Relaxed crystal structures

TlVO2F2 (P21/m), relaxed in r2SCAN+rVV10:
{"group": "P2_1/m", "cell": {"a": 6.922, "b": 3.532, "c": 8.02, "beta": 110.97}, "sites": [["Tl", "2e", 0.1534, 0.25, 0.276], ["V", "2e", 0.3453, 0.25, 0.8257], ["O", "2e", 0.1631, 0.25, 0.6357], ["O", "2e", 0.6019, 0.25, 0.1142], ["F", "2e", 0.1606, 0.25, 0.9515], ["F", "2e", 0.5638, 0.25, 0.7419]]}

VO2F (C2), relaxed in r2SCAN+rVV10:
{"group": "I2", "cell": {"a": 5.116, "b": 5.104, "c": 7.346, "beta": 92.46}, "sites": [["V", "4c", 0.0129, 0.055, 0.2601], ["O", "4c", 0.8043, 0.289, 0.2909], ["O", "4c", 0.2973, 0.1973, 0.2907], ["F", "2a", 0, 0.0804, 0], ["F", "2b", 0, 0.9039, 0.5]]}

VOF (Cmmm), relaxed in r2SCAN+rVV10:
{"group": "Cmmm", "cell": {"a": 6.336, "b": 6.856, "c": 2.974}, "sites": [["V", "2a", 0, 0, 0], ["V", "2c", 0.5, 0, 0.5], ["O", "4g", 0.2994, 0, 0], ["F", "4j", 0, 0.1998, 0.5]]}

VOF2 (Cc), relaxed in r2SCAN+rVV10:
{"group": "Ic", "cell": {"a": 5.255, "b": 5.009, "c": 7.243, "beta": 94.57}, "sites": [["V", "4a", 0, 0.0129, 0.21], ["O", "4a", 0.0038, 0.0979, -0.0042], ["F", "4a", 0.6795, 0.8216, 0.1925], ["F", "4a", 0.3159, 0.185, 0.2999]]}

VO2F (Pmmn), relaxed in r2SCAN+rVV10:
{"group": "Pmmn", "origin": 2, "cell": {"a": 3.317, "b": 3.836, "c": 8.081}, "sites": [["V", "2a", 0.25, 0.25, 0.2377], ["O", "2a", 0.25, 0.25, 0.4304], ["O", "2b", 0.25, 0.75, 0.8465], ["F", "2b", 0.25, 0.75, 0.2085]]}

VO2F (Cmcm), relaxed in r2SCAN+rVV10:
{"group": "Cmcm", "cell": {"a": 3.823, "b": 13.895, "c": 3.492}, "sites": [["V", "4c", 0, 0.1052, 0.25], ["O", "4c", 0, 0.2171, 0.25], ["O", "4c", 0, 0.9318, 0.25], ["F", "4c", 0, 0.5859, 0.25]]}

VO2F (Cmcm), relaxed in r2SCAN:
{"group": "Cmcm", "cell": {"a": 3.829, "b": 14.982, "c": 3.478}, "sites": [["V", "4c", 0, 0.1001, 0.25], ["O", "4c", 0, 0.2038, 0.25], ["O", "4c", 0, 0.9352, 0.25], ["F", "4c", 0, 0.582, 0.25]]}

VO2F (P21/c), relaxed in r2SCAN+rVV10:
{"group": "P2_1/c", "cell": {"a": 5.118, "b": 5.029, "c": 7.254, "beta": 92.97}, "sites": [["V", "4e", 0.7624, 0.8129, 0.2707], ["O", "4e", 0.5554, 0.0519, 0.3004], ["O", "4e", 0.0482, 0.9565, 0.2991], ["F", "4e", 0.7471, 0.8571, 0.0021]]}

VO2F (P212121), relaxed in r2SCAN+rVV10:
{"group": "P2_12_12_1", "cell": {"a": 5.118, "b": 5.063, "c": 7.29}, "sites": [["V", "4a", 0.7611, 0.0632, 0.2694], ["O", "4a", 0.5502, 0.2999, 0.2964], ["O", "4a", 0.0435, 0.2084, 0.2957], ["F", "4a", 0.7667, 0.0992, 0.0019]]}

V2O3F2 (Cmmm), relaxed in r2SCAN+rVV10:
{"group": "Cmmm", "cell": {"a": 3.59, "b": 12.001, "c": 3.866}, "sites": [["V", "4i", 0, 0.1459, 0], ["O", "2a", 0, 0, 0], ["O", "4i", 0, 0.3203, 0], ["F", "4j", 0, 0.1511, 0.5]]}
